KFeF6 (R-3m)

This crystal was derived from FrRuF6 (R-3m; itself a constructed crystal) by replacing Ru by Fe, then replacing Fr by K.

Method
Our DFT code relaxed the cell in HSE06, with our DFT code's soft PAW datasets, plane waves to 480 eV, Gaussian smearing of 0.02 eV. That geometry also served for G0W0@r2SCAN (VASP). A copy was also relaxed with r2SCAN (our DFT code).

Computing times, on virtual CPUs of a shared AMD EPYC server
Method | k-points | One run
HSE06 (our DFT code) | 5×5×5 | 99 s on 4 CPUs
r2SCAN (our DFT code) | 5×5×5 | 34 s on 1 CPU
r2SCAN+SOC (VASP) | 5×5×5 | not given
r2SCAN+rVV10 (our DFT code) | 5×5×5 | 21 s on 1 CPU
B3LYP (our DFT code) | 3×3×3 | 53 s on 1 CPU
G0W0@r2SCAN (VASP) | 4×4×4 | not given
evGW0@r2SCAN (VASP) | 2×2×2 | not given
One run is the wall time to compute the 8-atom cell from scratch, at fixed geometry with those k-points, plus any analysis of its bands, orbitals and charges, which differs between methods. Semilocal runs correct the energies, forces and stresses of B3LYP (our DFT code) for a coarse k-mesh, and a single run's time leaves them out.

The G0W0@r2SCAN gap is rough, as its basis and k-mesh aren't fully converged. Bulk KFeF6 was computed with parallel spins. At its relaxed geometry under PBEsol, the lower of two antiparallel starts ends within 15 meV per magnetic atom, so the true order is left open.

Structure
data_KFeF6
_symmetry_space_group_name_H-M 'R-3m'
_symmetry_Int_Tables_number 166
_cell_length_a 7.547
_cell_length_b 7.547
_cell_length_c 7.26
_cell_angle_alpha 90
_cell_angle_beta 90
_cell_angle_gamma 120
loop_
_atom_site_label
_atom_site_fract_x
_atom_site_fract_y
_atom_site_fract_z
F1 0.2161 0.108 0.3596
Fe1 0 0 0.5
K1 0 0 0

Properties
Property | HSE06 | G0W0@r2SCAN | r2SCAN
Band gap (eV) | 3.95 | 5.45 | 2.09
Formation energy (eV/atom) | −2.165 | n/a | −2.382
Spin moment per atom (μB) | 0.38 | n/a | 0.38
Volume per atom (Å³) | 14.92 | n/a | 13.84

The self-consistent evGW0@r2SCAN in the program VASP gives a band gap of 6.80 eV. PBEsol+DMFT in the program w2dynamics has no result, as its Monte Carlo chains stayed in different states.

Stability
At 0 K, HSE06 finds a vibration that is very soft or unstable, though the hybrid B3LYP in our DFT code finds no imaginary vibration at the zone centre.